Relaxed surfaces of WZn8Ge15Be8N32 (P-4)

Miller indices refer to the conventional cell with roughly a = 8.8 Å, c = 8.8 Å. A slab's termination, or an adsorbate's site, needn't be the most stable one. Unless it was free, the lattice is the bulk crystal's, which may come from another functional.

A (101) slab (16 Be, 30 Ge, 64 N, 2 W and 16 Zn atoms), relaxed in r2SCAN with the first 64 atoms held:
128
Lattice="8.7 0 0 0 12.3285 0 0 0 25.7796" pbc="T T F"
N 1.088 7.656 10.389
N 5.41 7.755 10.448
Be 4.355 0.042 10.567
Be 0.007 0.082 10.587
N 1.131 1.472 10.573
N 5.463 1.456 10.57
Zn 0 3.107 10.559
Zn 4.35 3.119 10.571
N 1.192 4.702 10.616
N 5.524 4.74 10.614
Ge 8.698 6.144 10.558
Ge 4.354 6.205 10.578
W 0 9.284 10.571
Ge 4.35 9.285 10.572
N 5.35 10.858 10.651
N 1.02 10.959 10.704
N 3.265 0.074 11.994
N 7.567 0.079 11.999
Ge 2.192 1.59 12.098
Ge 6.511 1.601 12.104
Be 2.18 4.662 12.115
Be 6.52 4.67 12.107
N 3.292 6.092 12.124
N 7.646 6.089 12.117
Zn 2.163 7.75 12.095
Zn 6.537 7.765 12.111
N 3.35 9.37 12.145
Ge 2.206 10.865 12.148
Ge 6.494 10.867 12.145
N 3.176 3.169 12.191
N 7.508 3.171 12.153
N 7.68 9.424 12.245
N 1.054 4.678 13.534
N 5.408 4.685 13.537
Ge 0.002 3.119 13.596
Zn 0 0.05 13.653
Zn 4.35 0.062 13.665
N 1.192 1.662 13.659
N 5.514 1.673 13.674
Ge 4.346 3.139 13.656
Ge 0 6.212 13.651
Ge 4.35 6.214 13.653
N 0.992 7.791 13.726
N 5.347 7.786 13.726
Be 4.345 9.293 13.657
Be 8.693 9.312 13.697
N 1.133 10.724 13.688
N 5.435 10.72 13.684
N 7.612 2.956 15.108
N 3.237 9.302 15.071
N 7.569 9.304 15.088
Be 2.195 1.562 15.168
Be 6.505 1.571 15.159
N 3.29 3.016 15.207
Zn 2.163 4.678 15.21
Zn 6.537 4.663 15.195
N 3.353 6.293 15.224
N 7.708 6.294 15.229
Ge 2.178 7.758 15.186
Ge 6.522 7.753 15.191
Ge 2.189 10.835 15.21
Ge 6.508 10.829 15.2
N 3.186 0.077 15.276
N 7.508 0.063 15.265
Ge 0.474 9.164 6.481
N 0.965 10.881 7.31
N 5.287 10.873 7.325
Zn 0.314 6.329 7.54
N 5.638 7.833 7.496
N 1.325 7.955 7.506
N 5.361 1.642 7.583
N 1.019 1.697 7.584
N 5.367 4.49 7.567
N 0.991 4.551 7.594
Zn 4.599 6.212 7.553
Ge 0.231 0.091 7.67
Ge 4.512 0.092 7.743
Ge 4.622 9.222 7.691
Be 4.549 3.145 7.813
Be 0.203 3.181 7.807
Be 2.297 7.751 8.815
N 3.238 3.143 8.913
N 7.579 3.144 8.91
Ge 2.161 4.703 8.934
Ge 6.504 4.696 8.935
Zn 2.134 10.783 8.883
Ge 2.189 1.64 9.01
Ge 6.555 1.627 9.013
Be 6.518 7.677 8.995
N 3.304 9.208 9.026
Zn 6.553 10.879 8.98
N 3.287 0.108 9.085
N 7.695 0.137 9.058
N 3.2 6.263 9.082
N 7.533 6.263 9.085
N 7.491 9.193 9.309
N 1.065 1.572 16.634
N 5.37 1.6 16.639
N 0.776 4.669 16.636
Be 0.04 6.241 16.704
Be 4.329 6.204 16.743
N 1.121 7.575 16.743
N 5.442 7.595 16.724
Ge 4.322 0.021 16.809
Ge 4.284 3.114 16.788
W 8.665 3.095 16.764
N 5.287 4.721 16.798
N 1.167 10.866 16.766
N 5.51 10.89 16.77
Ge 8.678 12.302 16.817
Zn 0.017 9.26 16.875
Zn 4.338 9.291 16.862
Ge 6.642 4.82 17.99
Be 2.391 10.785 18.041
Be 6.742 10.82 18.033
Ge 2.431 7.718 18.089
Ge 6.687 7.823 18.073
Zn 6.61 1.376 18.157
N 7.443 3.209 18.198
N 3.36 6.191 18.166
N 7.632 6.274 18.217
N 3.293 3.223 18.305
N 3.29 12.124 18.275
N 7.658 12.157 18.287
Zn 2.548 1.488 18.389
N 3.024 9.321 18.387
N 7.391 9.362 18.407
Ge 2.573 4.748 19.088

A (101) slab (16 Be, 30 Ge, 64 N, 2 W and 16 Zn atoms, net moment 2 μB), relaxed in r2SCAN with the first 64 atoms held:
128
Lattice="8.7 0 0 0 12.3285 0 0 0 25.7234" pbc="T T F"
N 3.265 0.074 10.457
N 7.567 0.079 10.461
Ge 2.192 1.59 10.56
Ge 6.511 1.601 10.566
N 7.508 3.171 10.616
Be 2.18 4.662 10.578
Be 6.52 4.67 10.57
N 3.292 6.092 10.587
N 7.646 6.089 10.58
Zn 2.163 7.75 10.558
Zn 6.537 7.765 10.574
N 3.35 9.37 10.607
Ge 2.206 10.865 10.611
Ge 6.494 10.867 10.608
N 3.176 3.169 10.654
N 7.68 9.424 10.708
N 1.054 4.678 11.997
N 5.408 4.685 12
Zn 0 0.05 12.116
Zn 4.35 0.062 12.128
N 1.192 1.662 12.122
N 5.514 1.673 12.136
Ge 0.002 3.119 12.058
Ge 4.346 3.139 12.119
Ge 0 6.212 12.114
Ge 4.35 6.214 12.116
Be 4.345 9.293 12.12
N 5.435 10.72 12.146
N 0.992 7.791 12.189
N 5.347 7.786 12.188
Be 8.693 9.312 12.16
N 1.133 10.724 12.151
N 3.237 9.302 13.534
Be 2.195 1.562 13.631
Be 6.505 1.571 13.622
N 7.612 2.956 13.571
Ge 2.178 7.758 13.649
N 7.569 9.304 13.551
N 3.186 0.077 13.739
N 7.508 0.063 13.728
N 3.29 3.016 13.67
Zn 2.163 4.678 13.673
Zn 6.537 4.663 13.658
N 3.353 6.293 13.687
N 7.708 6.294 13.692
Ge 6.522 7.753 13.654
Ge 2.189 10.835 13.673
Ge 6.508 10.829 13.662
N 1.088 1.516 15.016
N 5.41 1.616 15.075
Ge 8.698 0.005 15.185
Ge 4.354 0.065 15.205
W 0 3.144 15.198
Ge 4.35 3.146 15.199
Be 4.355 6.231 15.194
Be 0.007 6.271 15.214
N 5.463 7.645 15.197
N 1.131 7.662 15.2
Zn 0 9.296 15.186
Zn 4.35 9.308 15.198
N 1.192 10.891 15.243
N 5.524 10.929 15.241
N 5.35 4.718 15.278
N 1.02 4.819 15.331
Ge 6.334 4.804 7.099
N 3.089 3.165 7.305
N 7.454 3.227 7.323
Zn 2.568 10.87 7.442
N 3.448 0.184 7.48
N 7.821 0.172 7.492
N 3.194 6.271 7.625
N 7.507 6.295 7.563
N 3.142 9.115 7.596
Ge 2.385 1.553 7.694
Ge 6.818 1.623 7.651
Ge 2.352 4.717 7.741
Zn 6.698 11.005 7.652
Be 2.413 7.713 7.801
Be 6.703 7.674 7.834
N 7.503 9.201 7.76
Zn 8.623 3.154 8.92
N 1.015 7.692 8.911
N 5.403 7.778 8.919
Be 0.007 0.107 8.958
Be 4.393 0.065 8.974
N 1.098 1.499 9.038
N 5.461 1.478 9.008
Zn 4.442 3.183 8.987
Ge 8.597 6.119 8.958
Ge 4.428 6.182 9.043
Ge 4.31 9.295 8.963
N 1.126 4.722 9.082
N 5.562 4.767 9.079
W 0.028 9.299 9.052
N 0.984 10.92 9.116
N 5.337 10.871 9.094
N 3.262 6.259 16.686
N 7.553 6.256 16.662
Be 2.263 10.832 16.74
N 7.626 12.251 16.724
Zn 6.532 1.614 16.848
N 3.342 3.207 16.767
N 7.702 3.267 16.812
Ge 2.211 7.776 16.76
Ge 6.474 7.768 16.788
N 3.16 9.369 16.818
N 7.475 9.372 16.816
Be 6.529 10.848 16.756
N 3.278 12.249 16.753
Zn 2.221 1.605 16.937
Ge 2.23 4.714 16.89
Ge 6.455 4.731 16.852
Be 4.588 3.139 18.044
Ge 0.186 9.372 17.983
Ge 0.189 0.1 18.072
Ge 4.607 0.083 18.078
Be 0.275 3.153 18.117
Zn 0.17 6.119 18.174
N 1.06 7.85 18.234
N 1.111 10.886 18.215
N 5.506 10.878 18.168
N 1.145 4.497 18.301
N 5.445 4.489 18.307
Zn 4.569 6.164 18.274
N 5.44 7.875 18.28
N 0.862 1.661 18.402
N 5.235 1.674 18.369
Ge 4.393 9.382 18.351

A (110) slab (16 Be, 30 Ge, 64 N, 2 W and 16 Zn atoms, net moment 1.7 μB), relaxed in r2SCAN with the first 64 atoms held:
128
Lattice="8.7351 0 0 0 12.3037 0 0 0 25.6384" pbc="T T F"
N 5.537 7.776 10.445
N 1.153 10.838 10.418
Zn 4.357 0 10.511
N 1.165 1.453 10.517
N 5.54 1.623 10.455
Zn 0.017 3.076 10.493
Ge 4.37 3.076 10.493
N 5.54 4.528 10.532
N 1.165 4.699 10.47
Ge 0.006 6.154 10.516
Zn 4.357 6.151 10.476
Ge 4.365 9.228 10.493
Zn 8.718 9.228 10.493
N 5.537 10.679 10.542
Ge 0.006 12.301 10.471
N 1.153 7.618 10.569
N 3.198 3.028 11.945
N 3.196 9.189 11.946
N 7.588 12.262 11.925
Be 2.141 1.548 12.012
Ge 6.601 1.559 12.008
Ge 2.191 4.613 12.036
Be 6.552 4.621 12.031
N 7.556 6.109 11.953
Be 2.183 7.69 12.039
Ge 6.544 7.685 12.031
Ge 2.134 10.742 12.01
Be 6.594 10.747 12.022
N 3.086 0.048 12.079
N 7.582 3.152 12.103
N 3.202 6.195 12.117
N 7.57 9.251 12.116
N 1.147 1.644 13.527
N 5.533 4.699 13.526
N 1.179 7.769 13.526
N 5.649 10.813 13.522
Zn 0 0 13.569
W 4.368 0 13.569
N 5.649 1.491 13.617
Zn 4.378 3.059 13.57
Ge 8.729 3.098 13.567
N 1.179 4.535 13.613
Zn 0 6.152 13.569
Ge 4.368 6.152 13.569
N 5.533 7.605 13.612
Zn 4.378 9.245 13.569
Ge 8.729 9.206 13.572
N 1.147 10.659 13.611
N 7.57 3.053 15.023
N 3.202 6.109 15.022
N 7.582 9.152 15.035
Ge 2.134 1.561 15.128
Be 6.594 1.557 15.117
Be 2.183 4.614 15.1
Ge 6.544 4.619 15.108
Ge 2.191 7.69 15.103
Be 6.552 7.682 15.107
Ge 6.601 10.745 15.131
Be 2.141 10.756 15.126
N 3.086 12.256 15.06
N 7.588 0.042 15.214
N 3.196 3.114 15.193
N 7.556 6.195 15.186
N 3.198 9.276 15.194
N 1.132 1.618 7.435
N 5.558 4.656 7.387
N 5.473 10.801 7.438
N 5.557 1.482 7.461
Zn 4.501 3.041 7.483
N 1.197 4.561 7.475
Zn 0.187 6.137 7.531
W 4.491 6.164 7.461
N 1.12 7.786 7.452
Zn 4.436 9.189 7.458
N 1.197 10.733 7.451
Zn 0.149 12.293 7.513
Ge 4.599 0.041 7.637
N 5.518 7.6 7.609
Ge 0.224 9.306 7.645
Ge 0.223 3.134 7.653
N 7.533 3.032 8.821
N 3.112 6.119 8.822
N 7.534 9.183 8.816
N 3.174 12.253 8.812
Ge 2.198 1.543 8.935
Be 6.557 1.537 8.88
Be 2.16 4.611 8.916
Be 2.186 10.766 8.878
Ge 6.547 10.76 8.944
N 7.545 0.04 9.012
N 3.199 3.128 9.019
Ge 6.559 4.645 8.953
N 7.579 6.204 9.038
Ge 2.159 7.71 8.975
Be 6.575 7.679 8.955
N 3.184 9.272 9.029
N 5.494 1.597 16.575
N 1.126 4.676 16.586
N 5.493 7.75 16.586
N 1.109 10.82 16.616
Ge 8.733 -0.001 16.714
N 1.13 1.477 16.716
Ge 4.368 3.068 16.68
N 5.515 4.535 16.68
Ge 8.734 6.147 16.674
N 1.161 7.607 16.68
Ge 4.371 9.221 16.679
N 5.522 10.688 16.675
Zn 8.699 3.086 16.783
Zn 4.35 6.147 16.763
Zn 8.721 9.207 16.787
Zn 4.357 12.3 16.784
Be 2.364 1.517 17.932
Be 6.726 4.586 17.923
Be 2.371 7.655 17.921
Be 6.729 10.736 17.935
Ge 6.725 1.597 18.001
Ge 2.386 4.677 17.968
Ge 6.743 7.746 17.98
Ge 2.389 10.823 17.974
N 3.161 3.027 18.096
N 7.525 6.1 18.091
N 3.164 9.177 18.096
N 7.51 12.252 18.115
N 3.084 0.095 18.341
N 7.431 3.171 18.349
N 3.088 6.244 18.346
N 7.441 9.318 18.348

A (110) slab (16 Be, 30 Ge, 64 N, 2 W and 16 Zn atoms, net moment 2 μB), relaxed in r2SCAN with the first 64 atoms held:
128
Lattice="8.7351 0 0 0 12.3037 0 0 0 25.6384" pbc="T T F"
N 5.537 7.776 10.445
N 1.153 10.838 10.418
Zn 4.357 0 10.511
N 1.165 1.453 10.517
N 5.54 1.623 10.455
Zn 0.017 3.076 10.493
Ge 4.37 3.076 10.493
N 5.54 4.528 10.532
N 1.165 4.699 10.47
Ge 0.006 6.154 10.516
Zn 4.357 6.151 10.476
Ge 4.365 9.228 10.493
Zn 8.718 9.228 10.493
N 5.537 10.679 10.542
Ge 0.006 12.301 10.471
N 1.153 7.618 10.569
N 3.198 3.028 11.945
N 3.196 9.189 11.946
N 7.588 12.262 11.925
Be 2.141 1.548 12.012
Ge 6.601 1.559 12.008
Ge 2.191 4.613 12.036
Be 6.552 4.621 12.031
N 7.556 6.109 11.953
Be 2.183 7.69 12.039
Ge 6.544 7.685 12.031
Ge 2.134 10.742 12.01
Be 6.594 10.747 12.022
N 3.086 0.048 12.079
N 7.582 3.152 12.103
N 3.202 6.195 12.117
N 7.57 9.251 12.116
N 1.147 1.644 13.527
N 5.533 4.699 13.526
N 1.179 7.769 13.526
N 5.649 10.813 13.522
Zn 0 0 13.569
W 4.368 0 13.569
N 5.649 1.491 13.617
Zn 4.378 3.059 13.57
Ge 8.729 3.098 13.567
N 1.179 4.535 13.613
Zn 0 6.152 13.569
Ge 4.368 6.152 13.569
N 5.533 7.605 13.612
Zn 4.378 9.245 13.569
Ge 8.729 9.206 13.572
N 1.147 10.659 13.611
N 7.57 3.053 15.023
N 3.202 6.109 15.022
N 7.582 9.152 15.035
Ge 2.134 1.561 15.128
Be 6.594 1.557 15.117
Be 2.183 4.614 15.1
Ge 6.544 4.619 15.108
Ge 2.191 7.69 15.103
Be 6.552 7.682 15.107
Ge 6.601 10.745 15.131
Be 2.141 10.756 15.126
N 3.086 12.256 15.06
N 7.588 0.042 15.214
N 3.196 3.114 15.193
N 7.556 6.195 15.186
N 3.198 9.276 15.194
N 1.132 1.618 7.435
N 5.557 4.657 7.387
N 5.471 10.802 7.44
N 5.554 1.483 7.46
Zn 4.499 3.044 7.482
N 1.198 4.562 7.473
Zn 0.187 6.137 7.531
W 4.49 6.165 7.46
N 1.121 7.786 7.451
Zn 4.433 9.187 7.458
N 1.197 10.733 7.453
Zn 0.149 12.294 7.514
Ge 4.603 0.042 7.649
N 5.517 7.601 7.608
Ge 0.226 9.306 7.646
Ge 0.223 3.135 7.653
N 7.532 3.031 8.819
N 3.111 6.12 8.819
N 7.535 9.183 8.815
N 3.173 12.254 8.819
Ge 2.196 1.546 8.936
Be 6.559 1.539 8.88
Be 2.158 4.613 8.919
Be 2.185 10.765 8.879
Ge 6.549 10.759 8.944
N 7.545 0.04 9.011
N 3.198 3.127 9.018
Ge 6.558 4.646 8.954
N 7.579 6.204 9.035
Ge 2.158 7.709 8.977
Be 6.573 7.677 8.956
N 3.183 9.273 9.029
N 5.53 1.599 16.537
N 1.134 4.668 16.562
N 5.495 7.746 16.583
N 1.11 10.829 16.585
Ge 8.708 0.015 16.742
N 1.133 1.472 16.696
Ge 4.404 3.038 16.676
N 5.518 4.537 16.67
Ge 0.008 6.132 16.671
N 1.161 7.605 16.669
Ge 4.378 9.217 16.685
N 5.533 10.676 16.671
Zn 8.673 3.065 16.816
Zn 4.359 6.137 16.775
Zn 0 9.214 16.795
Zn 4.46 0.023 16.918
Be 2.36 1.52 17.916
Be 6.756 4.554 17.928
Ge 2.398 4.662 17.936
Be 2.369 7.647 17.914
Ge 2.387 10.823 17.935
Ge 6.769 7.733 17.958
Be 6.778 10.735 17.957
N 3.166 3.02 18.075
N 7.539 6.095 18.085
N 3.158 9.176 18.085
N 7.533 12.223 18.118
N 3.069 0.089 18.324
Ge 6.6 1.573 18.274
N 7.453 3.165 18.319
N 3.077 6.234 18.334
N 7.456 9.296 18.351

A (111) slab (24 Be, 45 Ge, 96 N, 3 W and 24 Zn atoms, net moment 8.5 μB), relaxed in r2SCAN with the first 64 atoms held:
192
Lattice="12.3285 0 0 6.1891 10.6624 0 0 0 28.1364" pbc="T T F"
Zn 3.119 1.796 12.445
Ge 9.285 1.797 12.447
Be 12.37 1.79 12.446
Ge 13.919 4.439 12.444
Zn 7.75 4.462 12.425
Ge 6.212 7.126 12.444
Zn 12.378 7.127 12.445
Ge 15.447 7.093 12.4
Ge 7.753 9.794 12.441
Ge 10.829 9.81 12.44
Be 13.9 9.789 12.405
Ge 6.205 1.797 12.453
Be 4.662 4.459 12.451
Ge 10.865 4.457 12.493
Be 9.312 7.158 12.478
Zn 16.991 9.784 12.453
N 7.755 0.86 12.959
N 12.402 3.504 12.98
N 4.678 6.199 12.958
N 9.304 8.88 12.962
N 15.285 8.856 13.004
N 1.456 0.888 13.088
N 10.858 1.027 13.089
N 6.092 3.557 13.101
N 3.169 3.69 13.089
N 10.724 6.223 13.129
N 13.99 6.158 13.14
N 7.791 6.36 13.079
N 12.391 9.032 13.071
N 4.74 0.864 13.159
N 9.37 3.522 13.151
N 6.294 8.848 13.158
Ge 1.601 0.919 14.945
Ge 12.333 8.903 14.949
Be 4.67 0.914 14.953
Zn 7.765 0.902 14.967
Ge 10.867 0.957 14.97
Ge 3.139 3.583 14.961
Ge 6.214 3.578 14.96
Be 9.293 3.585 14.961
Zn 12.39 3.585 14.97
Ge 7.758 6.237 14.955
Ge 10.835 6.242 14.982
Be 13.89 6.212 14.951
Zn 4.678 6.263 14.966
Be 6.271 8.913 14.977
Zn 9.296 8.902 14.95
W 15.473 8.909 14.96
N 13.845 7.917 15.441
N 4.685 2.648 15.477
N 9.302 5.306 15.474
N 6.268 10.659 15.47
N 6.089 0.001 15.613
N 3.171 0.134 15.562
N 10.72 2.711 15.612
N 7.786 2.807 15.596
N 15.344 5.342 15.615
N 12.406 5.466 15.612
N 7.662 7.988 15.616
N 9.424 0.048 15.737
N 1.673 2.64 15.65
N 6.293 5.3 15.666
N 10.891 7.963 15.686
N 4.819 8.154 15.659
Ge 4.627 0.923 7.05
Ge 9.26 3.315 7.007
Ge 13.824 6.233 7.046
Ge 7.83 0.911 7.103
Ge 12.449 3.575 7.101
Ge 6.112 8.957 7.051
Ge 4.683 6.266 7.34
Ge 9.328 8.957 7.353
Zn 10.975 6.267 7.638
Zn 15.48 8.91 7.64
Zn 1.61 0.926 7.654
Zn 6.29 3.54 7.686
Be 10.829 0.932 7.809
N 10.871 2.59 7.828
Be 3.137 3.618 7.789
N 3.157 5.294 7.824
Be 7.7 6.369 7.785
N 7.767 8.006 7.828
Be 12.409 9.012 7.774
N 12.431 10.656 7.816
N 13.777 8.047 8.043
N 12.237 0.034 8.068
N 9.362 0.136 8.097
N 4.553 2.726 8.055
N 1.666 2.824 8.081
N 12.489 5.243 8.148
N 6.277 5.493 8.07
N 9.165 5.557 8.11
N 4.76 7.951 8.146
N 10.918 8.175 8.06
N 7.871 2.578 8.187
N 9.401 10.627 8.153
Zn 6.206 0.067 9.8
Zn 10.828 2.667 9.809
Zn 15.42 5.366 9.834
Zn 7.699 8.08 9.83
Ge 0.022 0.007 9.928
Be 3.133 0.028 9.91
Ge 9.259 0.007 9.947
Be 7.758 2.491 9.862
Ge 1.563 2.682 9.938
Ge 4.657 2.66 9.912
W 9.278 5.348 9.92
Be 12.476 5.341 9.854
Ge 6.091 5.389 9.94
Be 4.675 8.024 9.909
Ge 13.914 8.015 9.896
Ge 10.88 8.078 9.942
N 3.128 1.746 10.449
N 7.701 4.506 10.437
N 12.386 7.079 10.438
N 15.484 7.235 10.539
N 17.011 9.736 10.471
N 12.422 1.746 10.648
N 9.177 1.772 10.59
N 6.241 1.915 10.57
N 4.702 4.405 10.649
N 13.804 4.441 10.586
N 10.874 4.565 10.576
N 6.09 7.131 10.579
N 9.395 7.101 10.646
N 13.977 9.737 10.643
N 10.74 9.805 10.579
N 7.792 9.905 10.565
Zn 0.021 0.028 17.522
Ge 3.151 0.005 17.457
Ge 6.211 0.019 17.524
Be 1.562 2.686 17.496
Zn 4.678 2.704 17.508
Ge 7.753 2.695 17.507
Ge 10.832 2.675 17.517
Ge 3.148 5.342 17.507
Be 6.218 5.343 17.525
Zn 9.26 5.347 17.498
Ge 12.394 5.354 17.498
Ge 7.77 8.013 17.503
Be 10.826 8.033 17.518
Ge 4.722 8.021 17.646
Zn 13.915 8.044 17.586
Be 9.274 0.052 17.691
N 9.297 1.77 18.026
N 13.931 4.428 18.001
N 6.254 7.083 18.039
N 10.865 9.746 17.99
N 2.985 1.769 18.088
N 6.289 1.755 18.136
N 12.418 1.926 18.103
N 7.611 4.445 18.106
N 10.912 4.427 18.123
N 4.726 4.6 18.1
N 12.233 7.107 18.115
N 15.54 7.085 18.113
N 9.353 7.249 18.082
N 7.857 9.755 18.115
N 16.875 9.784 18.15
N 13.982 9.928 18.123
Be 10.82 4.443 19.942
Ge 4.752 4.481 20.035
Ge 7.709 4.467 20.029
Ge 9.236 7.114 19.988
Ge 12.41 7.205 20.023
Be 7.73 9.812 19.991
Ge 12.322 1.738 20.052
W 3.118 1.799 20.062
Be 6.185 1.866 20.079
Zn 13.86 4.483 20.148
Be 15.457 7.214 20.124
Ge 13.938 9.761 20.112
Ge 16.951 9.809 20.105
Zn 10.824 9.799 20.189
Zn 9.256 1.798 20.293
N 9.357 3.712 20.323
N 10.864 6.183 20.31
N 6.275 9.043 20.348
N 4.695 1.064 20.425
N 12.197 3.551 20.413
N 14.002 6.381 20.356
Zn 6.236 7.132 20.359
N 9.119 8.9 20.413
N 1.566 0.832 20.481
N 7.552 0.907 20.456
N 6.223 3.535 20.511
N 3.215 3.575 20.506
N 4.514 6.265 20.454
N 15.467 8.859 20.539
N 10.881 0.854 20.644
N 7.86 6.168 20.634
N 12.444 8.875 20.63

A (112) slab (24 Be, 45 Ge, 96 N, 3 W and 24 Zn atoms), relaxed in r2SCAN with the first 80 atoms held:
192
Lattice="12.3037 0 0 0 15.0891 0 0 0 25.4445" pbc="T T F"
N 0.043 0.676 10.942
N 12.256 8.059 10.931
N 3.114 8.23 10.943
N 9.276 8.233 10.945
N 3 0.569 11.05
N 9.204 0.551 11.048
N 6.194 0.717 10.952
Zn 9.228 2.539 11.044
N 6.109 8.095 11.048
Zn 6.152 10.101 11.039
Ge 12.301 2.534 11.076
Zn 3.076 2.559 11.072
Ge 6.154 2.57 11.05
Zn 0 10.073 11.059
Ge 3.076 10.092 11.056
Ge 9.228 10.095 11.06
Be 1.548 5.027 11.925
Ge 10.742 5.021 11.92
Be 7.69 5.073 11.944
Ge 1.533 12.607 11.943
Be 10.773 12.612 11.949
N 1.453 3.242 11.995
N 4.699 3.204 12.022
N 10.838 3.154 12.042
N 7.618 3.278 11.955
Ge 4.613 5.075 11.952
N 1.625 10.731 12.04
N 7.775 10.74 12.036
N 4.527 10.809 11.984
N 10.68 10.803 11.992
Be 4.595 12.628 11.989
Ge 7.711 12.621 12.002
N 0.048 5.628 12.657
N 6.195 5.726 12.73
N 3.099 13.27 12.73
N 9.304 13.267 12.747
Zn 0 0.041 12.839
Ge 3.054 0.039 12.833
Zn 6.152 0.041 12.839
Ge 9.25 0.035 12.835
N 3.028 5.584 12.826
N 9.189 5.583 12.823
W 0 7.585 12.839
Zn 3.059 7.592 12.848
Ge 6.152 7.585 12.839
Zn 9.245 7.591 12.848
N 12.26 13.129 12.814
N 6.11 13.125 12.856
N 4.508 0.739 13.75
Be 4.604 2.549 13.683
Ge 7.713 2.547 13.677
Ge 1.539 2.559 13.738
Be 10.766 2.552 13.733
Ge 4.619 10.1 13.723
Be 7.682 10.104 13.73
N 1.617 0.688 13.825
N 7.796 0.67 13.798
N 10.687 0.758 13.775
N 4.699 8.225 13.814
N 7.605 8.295 13.764
Be 1.557 10.136 13.759
Ge 10.745 10.151 13.756
N 10.813 8.288 13.911
N 1.491 8.366 13.856
N 6.104 3.043 14.493
N 3.124 3.217 14.506
N 9.266 3.214 14.505
N 6.195 10.749 14.503
N 0.042 10.79 14.513
N 12.261 3.079 14.609
Zn 0 5.085 14.601
Ge 3.076 5.079 14.622
Zn 6.151 5.057 14.621
Ge 9.228 5.076 14.617
N 3.053 10.624 14.609
N 9.152 10.641 14.611
Ge 0.002 12.643 14.611
Zn 3.076 12.612 14.606
Ge 6.15 12.607 14.637
Zn 9.228 12.632 14.633
N 2.138 12.083 5.4
N 2.413 12.386 6.415
Ge 6.257 7.852 7.183
Ge 3.024 0.434 7.279
Ge 0.146 7.5 7.392
N 2.309 5.658 7.639
N 8.337 5.937 7.641
N 6.147 13.26 7.633
N 7.114 5.903 7.695
Zn 3.119 7.358 7.69
Zn 9.268 7.737 7.656
Zn 6.148 0.076 7.751
Zn 0.048 14.816 7.927
Ge 9.206 14.772 7.876
Ge 7.615 2.58 8.037
Ge 4.469 9.984 7.974
Ge 1.487 2.592 8.054
Ge 10.773 10.142 8.052
N 4.764 8.082 8.437
N 1.666 0.57 8.545
N 7.819 0.686 8.515
N 10.684 0.719 8.468
N 4.505 0.839 8.451
N 10.939 8.13 8.457
N 1.476 8.383 8.474
N 7.626 8.37 8.513
Be 10.721 2.41 8.758
Be 4.549 2.508 8.803
Be 1.471 10.01 8.796
Be 7.677 9.981 8.783
N 9.268 3.192 9.084
N 6.189 10.694 9.074
N 0.042 10.797 9.124
Ge 0.014 12.69 9.123
N 12.212 3.052 9.245
N 3.093 3.195 9.152
Ge 2.994 5.05 9.205
N 3.004 10.595 9.246
W 6.158 12.571 9.235
N 6.073 3.07 9.259
Zn 0.089 5.024 9.281
Zn 6.133 5.041 9.291
Ge 9.17 5.003 9.317
N 9.154 10.629 9.255
Zn 9.261 12.572 9.311
Zn 3.041 12.508 9.457
N 10.684 5.753 10.137
Ge 1.605 7.525 10.116
Be 4.65 7.537 10.105
Be 10.736 7.57 10.073
Be 1.577 0.026 10.166
Ge 4.566 0.107 10.182
Be 7.702 0.108 10.209
N 4.509 5.76 10.179
Ge 7.679 7.561 10.207
N 1.463 13.318 10.22
N 4.672 13.307 10.244
N 7.617 13.357 10.235
Ge 10.786 15.079 10.246
N 7.773 5.686 10.341
N 10.851 13.22 10.285
N 1.609 5.685 10.367
Be 4.247 7.575 15.35
N 1.411 13.426 15.426
Be 1.464 0.04 15.521
Ge 4.594 0.048 15.497
N 4.501 5.883 15.536
N 4.722 13.318 15.477
Be 7.679 15.08 15.528
Ge 10.815 0.122 15.569
N 1.638 5.766 15.619
N 7.773 5.775 15.584
N 10.696 5.786 15.55
Ge 7.77 7.697 15.585
N 10.87 13.341 15.559
N 7.574 13.358 15.554
Be 10.783 7.517 15.922
Ge 1.492 7.664 15.891
N 9.133 0.596 16.201
N 6.171 0.734 16.245
N 0.062 0.699 16.305
N 3.137 8.328 16.34
W 6.09 2.592 16.411
N 9.311 8.26 16.358
N 3.021 0.134 16.538
Ge 0.005 2.525 16.464
Zn 9.191 2.497 16.544
N 12.215 8.101 16.512
Ge 9.254 10.103 16.5
Ge 3.103 10.218 16.504
Zn 6.069 10.524 16.626
Be 1.506 4.668 16.749
Zn 12.265 10.055 16.729
Be 10.687 12.394 16.822
Zn 2.923 2.137 16.976
Be 4.303 12.758 16.962
N 4.557 3.347 17.066
N 7.508 3.455 17.138
Be 7.867 5.032 17.07
Ge 1.856 12.771 17.084
N 7.782 10.874 17.249
N 1.437 3.273 17.289
N 10.84 3.255 17.276
Ge 10.321 4.959 17.281
Ge 4.615 5.242 17.345
N 1.593 11.012 17.273
N 10.643 10.962 17.259
N 4.426 11.176 17.252
Ge 8.159 12.67 17.291
N 3.167 14.025 17.488
N 7.588 6.045 18.528
N 7.518 6.592 19.476
